Relaxed surfaces of Hf7Rh2B11 (Cmcm)

Miller indices refer to the conventional cell with roughly a = 3.5 Å, b = 81.3 Å, c = 3.1 Å. A slab's termination, or an adsorbate's site, needn't be the most stable one. Unless it was free, the lattice is the bulk crystal's, which may come from another functional.

A (010) slab (22 B, 14 Hf and 4 Rh atoms), relaxed in RPBE:
40
Lattice="3.1717 0 0 0 3.5038 0 0 0 54.2733" pbc="T T F"
Rh 0.793 0 7.563
Hf 2.379 1.752 8.827
Rh 0.793 0 10.473
Hf 2.379 1.752 12.109
B 0.793 0 12.969
B 2.379 0 13.887
Hf 0.793 1.752 14.8
B 2.379 0 15.726
B 0.793 0 16.639
Hf 2.379 1.752 17.543
B 0.793 0 18.463
B 2.379 0 19.374
Hf 0.793 1.752 20.291
B 2.379 0 21.201
B 0.793 0 22.114
Hf 2.379 1.752 23.028
B 0.793 0 23.941
B 2.379 0 24.854
Hf 0.793 1.752 25.768
B 2.379 0 26.681
B 0.793 0 27.593
Hf 2.379 1.752 28.506
B 0.793 0 29.419
B 2.379 0 30.333
Hf 0.793 1.752 31.245
B 2.379 0 32.159
B 0.793 0 33.072
Hf 2.379 1.752 33.982
B 0.793 0 34.9
B 2.379 0 35.81
Hf 0.793 1.752 36.73
B 2.379 0 37.634
B 0.793 0 38.547
Hf 2.379 1.752 39.473
B 0.793 0 40.386
B 2.379 0 41.304
Hf 0.793 1.752 42.164
Rh 2.379 0 43.8
Hf 0.793 1.752 45.446
Rh 2.379 0 46.71

A (010) slab with O added as an adsorbate (88 B, 56 Hf, 1 O and 16 Rh atoms), relaxed in RPBE with the first 148 atoms held:
161
Lattice="0 7.0075 0 -6.3434 -3.5038 0 0 0 54.2733" pbc="T T F"
Rh -5.55 0 6.313
Rh -2.379 0 6.313
Rh -5.55 3.504 6.313
Rh -2.379 3.504 6.313
Hf -3.965 -1.752 7.577
Hf -3.965 1.752 7.577
Hf -0.793 1.752 7.577
Hf -0.793 5.256 7.577
Rh -5.55 0 9.223
Rh -2.379 0 9.223
Rh -5.55 3.504 9.223
Rh -2.379 3.504 9.223
Hf -3.965 -1.752 10.859
Hf -3.965 1.752 10.859
Hf -0.793 1.752 10.859
Hf -0.793 5.256 10.859
B -5.55 0 11.719
B -2.379 0 11.719
B -5.55 3.504 11.719
B -2.379 3.504 11.719
B -3.965 0 12.637
B -0.793 0 12.637
B -3.965 3.504 12.637
B -0.793 3.504 12.637
Hf -5.55 -1.752 13.55
Hf -5.55 1.752 13.55
Hf -2.379 1.752 13.55
Hf -2.379 5.256 13.55
B -3.965 0 14.476
B -0.793 0 14.476
B -3.965 3.504 14.476
B -0.793 3.504 14.476
B -5.55 0 15.389
B -2.379 0 15.389
B -5.55 3.504 15.389
B -2.379 3.504 15.389
Hf -3.965 -1.752 16.293
Hf -3.965 1.752 16.293
Hf -0.793 1.752 16.293
Hf -0.793 5.256 16.293
B -5.55 0 17.213
B -2.379 0 17.213
B -5.55 3.504 17.213
B -2.379 3.504 17.213
B -3.965 0 18.124
B -0.793 0 18.124
B -3.965 3.504 18.124
B -0.793 3.504 18.124
Hf -5.55 -1.752 19.041
Hf -5.55 1.752 19.041
Hf -2.379 1.752 19.041
Hf -2.379 5.256 19.041
B -3.965 0 19.951
B -0.793 0 19.951
B -3.965 3.504 19.951
B -0.793 3.504 19.951
B -5.55 0 20.864
B -2.379 0 20.864
B -5.55 3.504 20.864
B -2.379 3.504 20.864
Hf -3.965 -1.752 21.778
Hf -3.965 1.752 21.778
Hf -0.793 1.752 21.778
Hf -0.793 5.256 21.778
B -5.55 0 22.691
B -2.379 0 22.691
B -5.55 3.504 22.691
B -2.379 3.504 22.691
B -3.965 0 23.604
B -0.793 0 23.604
B -3.965 3.504 23.604
B -0.793 3.504 23.604
Hf -5.55 -1.752 24.518
Hf -5.55 1.752 24.518
Hf -2.379 1.752 24.518
Hf -2.379 5.256 24.518
B -3.965 0 25.431
B -0.793 0 25.431
B -3.965 3.504 25.431
B -0.793 3.504 25.431
B -5.55 0 26.343
B -2.379 0 26.343
B -5.55 3.504 26.343
B -2.379 3.504 26.343
Hf -3.965 -1.752 27.256
Hf -3.965 1.752 27.256
Hf -0.793 1.752 27.256
Hf -0.793 5.256 27.256
B -5.55 0 28.169
B -2.379 0 28.169
B -5.55 3.504 28.169
B -2.379 3.504 28.169
B -3.965 0 29.083
B -0.793 0 29.083
B -3.965 3.504 29.083
B -0.793 3.504 29.083
Hf -5.55 -1.752 29.995
Hf -5.55 1.752 29.995
Hf -2.379 1.752 29.995
Hf -2.379 5.256 29.995
B -3.965 0 30.909
B -0.793 0 30.909
B -3.965 3.504 30.909
B -0.793 3.504 30.909
B -5.55 0 31.822
B -2.379 0 31.822
B -5.55 3.504 31.822
B -2.379 3.504 31.822
Hf -3.965 -1.752 32.732
Hf -3.965 1.752 32.732
Hf -0.793 1.752 32.732
Hf -0.793 5.256 32.732
B -5.55 0 33.65
B -2.379 0 33.65
B -5.55 3.504 33.65
B -2.379 3.504 33.65
B -3.965 0 34.56
B -0.793 0 34.56
B -3.965 3.504 34.56
B -0.793 3.504 34.56
Hf -5.55 -1.752 35.48
Hf -5.55 1.752 35.48
Hf -2.379 1.752 35.48
Hf -2.379 5.256 35.48
B -3.965 0 36.384
B -0.793 0 36.384
B -3.965 3.504 36.384
B -0.793 3.504 36.384
B -5.55 0 37.297
B -2.379 0 37.297
B -5.55 3.504 37.297
B -2.379 3.504 37.297
Hf -3.965 -1.752 38.223
Hf -3.965 1.752 38.223
Hf -0.793 1.752 38.223
Hf -0.793 5.256 38.223
B -5.55 0 39.136
B -2.379 0 39.136
B -5.55 3.504 39.136
B -2.379 3.504 39.136
B -3.965 0 40.054
B -0.793 0 40.054
B -3.965 3.504 40.054
B -0.793 3.504 40.054
Hf -5.55 -1.752 40.914
Hf -5.55 1.752 40.914
Hf -2.379 1.752 40.914
Hf -2.379 5.256 40.914
Rh -0.793 0 42.535
Rh -0.793 3.503 42.535
Rh -3.964 -0.088 42.552
Rh -3.964 3.592 42.552
Hf -5.579 1.752 44.134
Hf -2.349 1.752 44.135
Hf -5.516 -1.752 44.316
Hf -2.413 5.256 44.316
Rh -0.793 0 45.448
Rh -0.793 3.504 45.448
Rh -3.965 0.39 45.582
Rh -3.965 3.113 45.582
O -3.964 -1.752 45.682

A (010) slab (88 B, 56 Hf and 16 Rh atoms), relaxed in RPBE with the first 148 atoms held:
160
Lattice="0 7.0075 0 -6.3434 -3.5038 0 0 0 54.2733" pbc="T T F"
Rh -5.55 0 6.313
Rh -2.379 0 6.313
Rh -5.55 3.504 6.313
Rh -2.379 3.504 6.313
Hf -3.965 -1.752 7.577
Hf -3.965 1.752 7.577
Hf -0.793 1.752 7.577
Hf -0.793 5.256 7.577
Rh -5.55 0 9.223
Rh -2.379 0 9.223
Rh -5.55 3.504 9.223
Rh -2.379 3.504 9.223
Hf -3.965 -1.752 10.859
Hf -3.965 1.752 10.859
Hf -0.793 1.752 10.859
Hf -0.793 5.256 10.859
B -5.55 0 11.719
B -2.379 0 11.719
B -5.55 3.504 11.719
B -2.379 3.504 11.719
B -3.965 0 12.637
B -0.793 0 12.637
B -3.965 3.504 12.637
B -0.793 3.504 12.637
Hf -5.55 -1.752 13.55
Hf -5.55 1.752 13.55
Hf -2.379 1.752 13.55
Hf -2.379 5.256 13.55
B -3.965 0 14.476
B -0.793 0 14.476
B -3.965 3.504 14.476
B -0.793 3.504 14.476
B -5.55 0 15.389
B -2.379 0 15.389
B -5.55 3.504 15.389
B -2.379 3.504 15.389
Hf -3.965 -1.752 16.293
Hf -3.965 1.752 16.293
Hf -0.793 1.752 16.293
Hf -0.793 5.256 16.293
B -5.55 0 17.213
B -2.379 0 17.213
B -5.55 3.504 17.213
B -2.379 3.504 17.213
B -3.965 0 18.124
B -0.793 0 18.124
B -3.965 3.504 18.124
B -0.793 3.504 18.124
Hf -5.55 -1.752 19.041
Hf -5.55 1.752 19.041
Hf -2.379 1.752 19.041
Hf -2.379 5.256 19.041
B -3.965 0 19.951
B -0.793 0 19.951
B -3.965 3.504 19.951
B -0.793 3.504 19.951
B -5.55 0 20.864
B -2.379 0 20.864
B -5.55 3.504 20.864
B -2.379 3.504 20.864
Hf -3.965 -1.752 21.778
Hf -3.965 1.752 21.778
Hf -0.793 1.752 21.778
Hf -0.793 5.256 21.778
B -5.55 0 22.691
B -2.379 0 22.691
B -5.55 3.504 22.691
B -2.379 3.504 22.691
B -3.965 0 23.604
B -0.793 0 23.604
B -3.965 3.504 23.604
B -0.793 3.504 23.604
Hf -5.55 -1.752 24.518
Hf -5.55 1.752 24.518
Hf -2.379 1.752 24.518
Hf -2.379 5.256 24.518
B -3.965 0 25.431
B -0.793 0 25.431
B -3.965 3.504 25.431
B -0.793 3.504 25.431
B -5.55 0 26.343
B -2.379 0 26.343
B -5.55 3.504 26.343
B -2.379 3.504 26.343
Hf -3.965 -1.752 27.256
Hf -3.965 1.752 27.256
Hf -0.793 1.752 27.256
Hf -0.793 5.256 27.256
B -5.55 0 28.169
B -2.379 0 28.169
B -5.55 3.504 28.169
B -2.379 3.504 28.169
B -3.965 0 29.083
B -0.793 0 29.083
B -3.965 3.504 29.083
B -0.793 3.504 29.083
Hf -5.55 -1.752 29.995
Hf -5.55 1.752 29.995
Hf -2.379 1.752 29.995
Hf -2.379 5.256 29.995
B -3.965 0 30.909
B -0.793 0 30.909
B -3.965 3.504 30.909
B -0.793 3.504 30.909
B -5.55 0 31.822
B -2.379 0 31.822
B -5.55 3.504 31.822
B -2.379 3.504 31.822
Hf -3.965 -1.752 32.732
Hf -3.965 1.752 32.732
Hf -0.793 1.752 32.732
Hf -0.793 5.256 32.732
B -5.55 0 33.65
B -2.379 0 33.65
B -5.55 3.504 33.65
B -2.379 3.504 33.65
B -3.965 0 34.56
B -0.793 0 34.56
B -3.965 3.504 34.56
B -0.793 3.504 34.56
Hf -5.55 -1.752 35.48
Hf -5.55 1.752 35.48
Hf -2.379 1.752 35.48
Hf -2.379 5.256 35.48
B -3.965 0 36.384
B -0.793 0 36.384
B -3.965 3.504 36.384
B -0.793 3.504 36.384
B -5.55 0 37.297
B -2.379 0 37.297
B -5.55 3.504 37.297
B -2.379 3.504 37.297
Hf -3.965 -1.752 38.223
Hf -3.965 1.752 38.223
Hf -0.793 1.752 38.223
Hf -0.793 5.256 38.223
B -5.55 0 39.136
B -2.379 0 39.136
B -5.55 3.504 39.136
B -2.379 3.504 39.136
B -3.965 0 40.054
B -0.793 0 40.054
B -3.965 3.504 40.054
B -0.793 3.504 40.054
Hf -5.55 -1.752 40.914
Hf -5.55 1.752 40.914
Hf -2.379 1.752 40.914
Hf -2.379 5.256 40.914
Rh -3.965 -0.001 42.545
Rh -0.793 0 42.545
Rh -3.965 3.505 42.545
Rh -0.793 3.504 42.545
Hf -5.551 -1.752 44.2
Hf -5.551 1.752 44.199
Hf -2.379 1.752 44.199
Hf -2.379 5.256 44.2
Rh -3.965 0.001 45.453
Rh -0.793 0 45.455
Rh -3.965 3.503 45.453
Rh -0.793 3.504 45.455

A (010) slab with OH added as an adsorbate (88 B, 1 H, 56 Hf, 1 O and 16 Rh atoms), relaxed in RPBE with the first 148 atoms held:
162
Lattice="0 7.0075 0 -6.3434 -3.5038 0 0 0 54.2733" pbc="T T F"
Rh -5.55 0 6.313
Rh -2.379 0 6.313
Rh -5.55 3.504 6.313
Rh -2.379 3.504 6.313
Hf -3.965 -1.752 7.577
Hf -3.965 1.752 7.577
Hf -0.793 1.752 7.577
Hf -0.793 5.256 7.577
Rh -5.55 0 9.223
Rh -2.379 0 9.223
Rh -5.55 3.504 9.223
Rh -2.379 3.504 9.223
Hf -3.965 -1.752 10.859
Hf -3.965 1.752 10.859
Hf -0.793 1.752 10.859
Hf -0.793 5.256 10.859
B -5.55 0 11.719
B -2.379 0 11.719
B -5.55 3.504 11.719
B -2.379 3.504 11.719
B -3.965 0 12.637
B -0.793 0 12.637
B -3.965 3.504 12.637
B -0.793 3.504 12.637
Hf -5.55 -1.752 13.55
Hf -5.55 1.752 13.55
Hf -2.379 1.752 13.55
Hf -2.379 5.256 13.55
B -3.965 0 14.476
B -0.793 0 14.476
B -3.965 3.504 14.476
B -0.793 3.504 14.476
B -5.55 0 15.389
B -2.379 0 15.389
B -5.55 3.504 15.389
B -2.379 3.504 15.389
Hf -3.965 -1.752 16.293
Hf -3.965 1.752 16.293
Hf -0.793 1.752 16.293
Hf -0.793 5.256 16.293
B -5.55 0 17.213
B -2.379 0 17.213
B -5.55 3.504 17.213
B -2.379 3.504 17.213
B -3.965 0 18.124
B -0.793 0 18.124
B -3.965 3.504 18.124
B -0.793 3.504 18.124
Hf -5.55 -1.752 19.041
Hf -5.55 1.752 19.041
Hf -2.379 1.752 19.041
Hf -2.379 5.256 19.041
B -3.965 0 19.951
B -0.793 0 19.951
B -3.965 3.504 19.951
B -0.793 3.504 19.951
B -5.55 0 20.864
B -2.379 0 20.864
B -5.55 3.504 20.864
B -2.379 3.504 20.864
Hf -3.965 -1.752 21.778
Hf -3.965 1.752 21.778
Hf -0.793 1.752 21.778
Hf -0.793 5.256 21.778
B -5.55 0 22.691
B -2.379 0 22.691
B -5.55 3.504 22.691
B -2.379 3.504 22.691
B -3.965 0 23.604
B -0.793 0 23.604
B -3.965 3.504 23.604
B -0.793 3.504 23.604
Hf -5.55 -1.752 24.518
Hf -5.55 1.752 24.518
Hf -2.379 1.752 24.518
Hf -2.379 5.256 24.518
B -3.965 0 25.431
B -0.793 0 25.431
B -3.965 3.504 25.431
B -0.793 3.504 25.431
B -5.55 0 26.343
B -2.379 0 26.343
B -5.55 3.504 26.343
B -2.379 3.504 26.343
Hf -3.965 -1.752 27.256
Hf -3.965 1.752 27.256
Hf -0.793 1.752 27.256
Hf -0.793 5.256 27.256
B -5.55 0 28.169
B -2.379 0 28.169
B -5.55 3.504 28.169
B -2.379 3.504 28.169
B -3.965 0 29.083
B -0.793 0 29.083
B -3.965 3.504 29.083
B -0.793 3.504 29.083
Hf -5.55 -1.752 29.995
Hf -5.55 1.752 29.995
Hf -2.379 1.752 29.995
Hf -2.379 5.256 29.995
B -3.965 0 30.909
B -0.793 0 30.909
B -3.965 3.504 30.909
B -0.793 3.504 30.909
B -5.55 0 31.822
B -2.379 0 31.822
B -5.55 3.504 31.822
B -2.379 3.504 31.822
Hf -3.965 -1.752 32.732
Hf -3.965 1.752 32.732
Hf -0.793 1.752 32.732
Hf -0.793 5.256 32.732
B -5.55 0 33.65
B -2.379 0 33.65
B -5.55 3.504 33.65
B -2.379 3.504 33.65
B -3.965 0 34.56
B -0.793 0 34.56
B -3.965 3.504 34.56
B -0.793 3.504 34.56
Hf -5.55 -1.752 35.48
Hf -5.55 1.752 35.48
Hf -2.379 1.752 35.48
Hf -2.379 5.256 35.48
B -3.965 0 36.384
B -0.793 0 36.384
B -3.965 3.504 36.384
B -0.793 3.504 36.384
B -5.55 0 37.297
B -2.379 0 37.297
B -5.55 3.504 37.297
B -2.379 3.504 37.297
Hf -3.965 -1.752 38.223
Hf -3.965 1.752 38.223
Hf -0.793 1.752 38.223
Hf -0.793 5.256 38.223
B -5.55 0 39.136
B -2.379 0 39.136
B -5.55 3.504 39.136
B -2.379 3.504 39.136
B -3.965 0 40.054
B -0.793 0 40.054
B -3.965 3.504 40.054
B -0.793 3.504 40.054
Hf -5.55 -1.752 40.914
Hf -5.55 1.752 40.914
Hf -2.379 1.752 40.914
Hf -2.379 5.256 40.914
Rh -3.952 0.002 42.541
Rh -0.805 3.506 42.541
Rh -0.828 -0.002 42.56
Rh -3.929 3.502 42.56
Hf -5.55 -1.735 44.131
Hf -5.55 1.74 44.13
Hf -2.375 1.751 44.268
Hf -2.382 5.255 44.268
Rh -3.971 0.002 45.46
Rh -0.632 0.003 45.493
Rh -4.126 3.507 45.493
Rh -0.786 3.506 45.46
O -5.55 3.425 47.193
H -5.55 -2.775 47.734

A (010) slab with OH added as an adsorbate (88 B, 1 H, 56 Hf, 1 O and 16 Rh atoms), relaxed in RPBE with the first 148 atoms held:
162
Lattice="0 7.0075 0 -6.3434 -3.5038 0 0 0 54.2733" pbc="T T F"
Rh -5.55 0 6.313
Rh -2.379 0 6.313
Rh -5.55 3.504 6.313
Rh -2.379 3.504 6.313
Hf -3.965 -1.752 7.577
Hf -3.965 1.752 7.577
Hf -0.793 1.752 7.577
Hf -0.793 5.256 7.577
Rh -5.55 0 9.223
Rh -2.379 0 9.223
Rh -5.55 3.504 9.223
Rh -2.379 3.504 9.223
Hf -3.965 -1.752 10.859
Hf -3.965 1.752 10.859
Hf -0.793 1.752 10.859
Hf -0.793 5.256 10.859
B -5.55 0 11.719
B -2.379 0 11.719
B -5.55 3.504 11.719
B -2.379 3.504 11.719
B -3.965 0 12.637
B -0.793 0 12.637
B -3.965 3.504 12.637
B -0.793 3.504 12.637
Hf -5.55 -1.752 13.55
Hf -5.55 1.752 13.55
Hf -2.379 1.752 13.55
Hf -2.379 5.256 13.55
B -3.965 0 14.476
B -0.793 0 14.476
B -3.965 3.504 14.476
B -0.793 3.504 14.476
B -5.55 0 15.389
B -2.379 0 15.389
B -5.55 3.504 15.389
B -2.379 3.504 15.389
Hf -3.965 -1.752 16.293
Hf -3.965 1.752 16.293
Hf -0.793 1.752 16.293
Hf -0.793 5.256 16.293
B -5.55 0 17.213
B -2.379 0 17.213
B -5.55 3.504 17.213
B -2.379 3.504 17.213
B -3.965 0 18.124
B -0.793 0 18.124
B -3.965 3.504 18.124
B -0.793 3.504 18.124
Hf -5.55 -1.752 19.041
Hf -5.55 1.752 19.041
Hf -2.379 1.752 19.041
Hf -2.379 5.256 19.041
B -3.965 0 19.951
B -0.793 0 19.951
B -3.965 3.504 19.951
B -0.793 3.504 19.951
B -5.55 0 20.864
B -2.379 0 20.864
B -5.55 3.504 20.864
B -2.379 3.504 20.864
Hf -3.965 -1.752 21.778
Hf -3.965 1.752 21.778
Hf -0.793 1.752 21.778
Hf -0.793 5.256 21.778
B -5.55 0 22.691
B -2.379 0 22.691
B -5.55 3.504 22.691
B -2.379 3.504 22.691
B -3.965 0 23.604
B -0.793 0 23.604
B -3.965 3.504 23.604
B -0.793 3.504 23.604
Hf -5.55 -1.752 24.518
Hf -5.55 1.752 24.518
Hf -2.379 1.752 24.518
Hf -2.379 5.256 24.518
B -3.965 0 25.431
B -0.793 0 25.431
B -3.965 3.504 25.431
B -0.793 3.504 25.431
B -5.55 0 26.343
B -2.379 0 26.343
B -5.55 3.504 26.343
B -2.379 3.504 26.343
Hf -3.965 -1.752 27.256
Hf -3.965 1.752 27.256
Hf -0.793 1.752 27.256
Hf -0.793 5.256 27.256
B -5.55 0 28.169
B -2.379 0 28.169
B -5.55 3.504 28.169
B -2.379 3.504 28.169
B -3.965 0 29.083
B -0.793 0 29.083
B -3.965 3.504 29.083
B -0.793 3.504 29.083
Hf -5.55 -1.752 29.995
Hf -5.55 1.752 29.995
Hf -2.379 1.752 29.995
Hf -2.379 5.256 29.995
B -3.965 0 30.909
B -0.793 0 30.909
B -3.965 3.504 30.909
B -0.793 3.504 30.909
B -5.55 0 31.822
B -2.379 0 31.822
B -5.55 3.504 31.822
B -2.379 3.504 31.822
Hf -3.965 -1.752 32.732
Hf -3.965 1.752 32.732
Hf -0.793 1.752 32.732
Hf -0.793 5.256 32.732
B -5.55 0 33.65
B -2.379 0 33.65
B -5.55 3.504 33.65
B -2.379 3.504 33.65
B -3.965 0 34.56
B -0.793 0 34.56
B -3.965 3.504 34.56
B -0.793 3.504 34.56
Hf -5.55 -1.752 35.48
Hf -5.55 1.752 35.48
Hf -2.379 1.752 35.48
Hf -2.379 5.256 35.48
B -3.965 0 36.384
B -0.793 0 36.384
B -3.965 3.504 36.384
B -0.793 3.504 36.384
B -5.55 0 37.297
B -2.379 0 37.297
B -5.55 3.504 37.297
B -2.379 3.504 37.297
Hf -3.965 -1.752 38.223
Hf -3.965 1.752 38.223
Hf -0.793 1.752 38.223
Hf -0.793 5.256 38.223
B -5.55 0 39.136
B -2.379 0 39.136
B -5.55 3.504 39.136
B -2.379 3.504 39.136
B -3.965 0 40.054
B -0.793 0 40.054
B -3.965 3.504 40.054
B -0.793 3.504 40.054
Hf -5.55 -1.752 40.914
Hf -5.55 1.752 40.914
Hf -2.379 1.752 40.914
Hf -2.379 5.256 40.914
Rh -3.965 0.001 42.546
Rh -0.796 0.001 42.546
Rh -0.787 3.504 42.549
Rh -3.966 3.503 42.55
Hf -5.539 -1.774 44.207
Hf -5.54 1.774 44.206
Hf -2.39 1.773 44.197
Hf -2.389 5.238 44.193
Rh -3.963 0.001 45.437
Rh -0.804 0.001 45.452
Rh -3.957 3.508 45.538
Rh -0.79 3.506 45.451
O -3.783 3.514 47.509
H -4.656 3.548 47.936

A (010) slab with OH added as an adsorbate (88 B, 1 H, 56 Hf, 1 O and 16 Rh atoms), relaxed in RPBE with the first 148 atoms held:
162
Lattice="0 7.0075 0 -6.3434 -3.5038 0 0 0 54.2733" pbc="T T F"
Rh -5.55 0 6.313
Rh -2.379 0 6.313
Rh -5.55 3.504 6.313
Rh -2.379 3.504 6.313
Hf -3.965 -1.752 7.577
Hf -3.965 1.752 7.577
Hf -0.793 1.752 7.577
Hf -0.793 5.256 7.577
Rh -5.55 0 9.223
Rh -2.379 0 9.223
Rh -5.55 3.504 9.223
Rh -2.379 3.504 9.223
Hf -3.965 -1.752 10.859
Hf -3.965 1.752 10.859
Hf -0.793 1.752 10.859
Hf -0.793 5.256 10.859
B -5.55 0 11.719
B -2.379 0 11.719
B -5.55 3.504 11.719
B -2.379 3.504 11.719
B -3.965 0 12.637
B -0.793 0 12.637
B -3.965 3.504 12.637
B -0.793 3.504 12.637
Hf -5.55 -1.752 13.55
Hf -5.55 1.752 13.55
Hf -2.379 1.752 13.55
Hf -2.379 5.256 13.55
B -3.965 0 14.476
B -0.793 0 14.476
B -3.965 3.504 14.476
B -0.793 3.504 14.476
B -5.55 0 15.389
B -2.379 0 15.389
B -5.55 3.504 15.389
B -2.379 3.504 15.389
Hf -3.965 -1.752 16.293
Hf -3.965 1.752 16.293
Hf -0.793 1.752 16.293
Hf -0.793 5.256 16.293
B -5.55 0 17.213
B -2.379 0 17.213
B -5.55 3.504 17.213
B -2.379 3.504 17.213
B -3.965 0 18.124
B -0.793 0 18.124
B -3.965 3.504 18.124
B -0.793 3.504 18.124
Hf -5.55 -1.752 19.041
Hf -5.55 1.752 19.041
Hf -2.379 1.752 19.041
Hf -2.379 5.256 19.041
B -3.965 0 19.951
B -0.793 0 19.951
B -3.965 3.504 19.951
B -0.793 3.504 19.951
B -5.55 0 20.864
B -2.379 0 20.864
B -5.55 3.504 20.864
B -2.379 3.504 20.864
Hf -3.965 -1.752 21.778
Hf -3.965 1.752 21.778
Hf -0.793 1.752 21.778
Hf -0.793 5.256 21.778
B -5.55 0 22.691
B -2.379 0 22.691
B -5.55 3.504 22.691
B -2.379 3.504 22.691
B -3.965 0 23.604
B -0.793 0 23.604
B -3.965 3.504 23.604
B -0.793 3.504 23.604
Hf -5.55 -1.752 24.518
Hf -5.55 1.752 24.518
Hf -2.379 1.752 24.518
Hf -2.379 5.256 24.518
B -3.965 0 25.431
B -0.793 0 25.431
B -3.965 3.504 25.431
B -0.793 3.504 25.431
B -5.55 0 26.343
B -2.379 0 26.343
B -5.55 3.504 26.343
B -2.379 3.504 26.343
Hf -3.965 -1.752 27.256
Hf -3.965 1.752 27.256
Hf -0.793 1.752 27.256
Hf -0.793 5.256 27.256
B -5.55 0 28.169
B -2.379 0 28.169
B -5.55 3.504 28.169
B -2.379 3.504 28.169
B -3.965 0 29.083
B -0.793 0 29.083
B -3.965 3.504 29.083
B -0.793 3.504 29.083
Hf -5.55 -1.752 29.995
Hf -5.55 1.752 29.995
Hf -2.379 1.752 29.995
Hf -2.379 5.256 29.995
B -3.965 0 30.909
B -0.793 0 30.909
B -3.965 3.504 30.909
B -0.793 3.504 30.909
B -5.55 0 31.822
B -2.379 0 31.822
B -5.55 3.504 31.822
B -2.379 3.504 31.822
Hf -3.965 -1.752 32.732
Hf -3.965 1.752 32.732
Hf -0.793 1.752 32.732
Hf -0.793 5.256 32.732
B -5.55 0 33.65
B -2.379 0 33.65
B -5.55 3.504 33.65
B -2.379 3.504 33.65
B -3.965 0 34.56
B -0.793 0 34.56
B -3.965 3.504 34.56
B -0.793 3.504 34.56
Hf -5.55 -1.752 35.48
Hf -5.55 1.752 35.48
Hf -2.379 1.752 35.48
Hf -2.379 5.256 35.48
B -3.965 0 36.384
B -0.793 0 36.384
B -3.965 3.504 36.384
B -0.793 3.504 36.384
B -5.55 0 37.297
B -2.379 0 37.297
B -5.55 3.504 37.297
B -2.379 3.504 37.297
Hf -3.965 -1.752 38.223
Hf -3.965 1.752 38.223
Hf -0.793 1.752 38.223
Hf -0.793 5.256 38.223
B -5.55 0 39.136
B -2.379 0 39.136
B -5.55 3.504 39.136
B -2.379 3.504 39.136
B -3.965 0 40.054
B -0.793 0 40.054
B -3.965 3.504 40.054
B -0.793 3.504 40.054
Hf -5.55 -1.752 40.914
Hf -5.55 1.752 40.914
Hf -2.379 1.752 40.914
Hf -2.379 5.256 40.914
Rh -3.95 -0.009 42.539
Rh -0.81 -0.022 42.542
Rh -3.95 3.512 42.539
Rh -0.81 3.526 42.542
Hf -5.512 -1.752 44.12
Hf -5.58 1.752 44.161
Hf -2.393 1.752 44.154
Hf -2.373 5.256 44.508
Rh -4.003 0.109 45.434
Rh -0.718 0.142 45.44
Rh -4.003 3.394 45.434
Rh -0.718 3.361 45.44
O -2.831 5.256 46.613
H -2.195 5.256 47.35
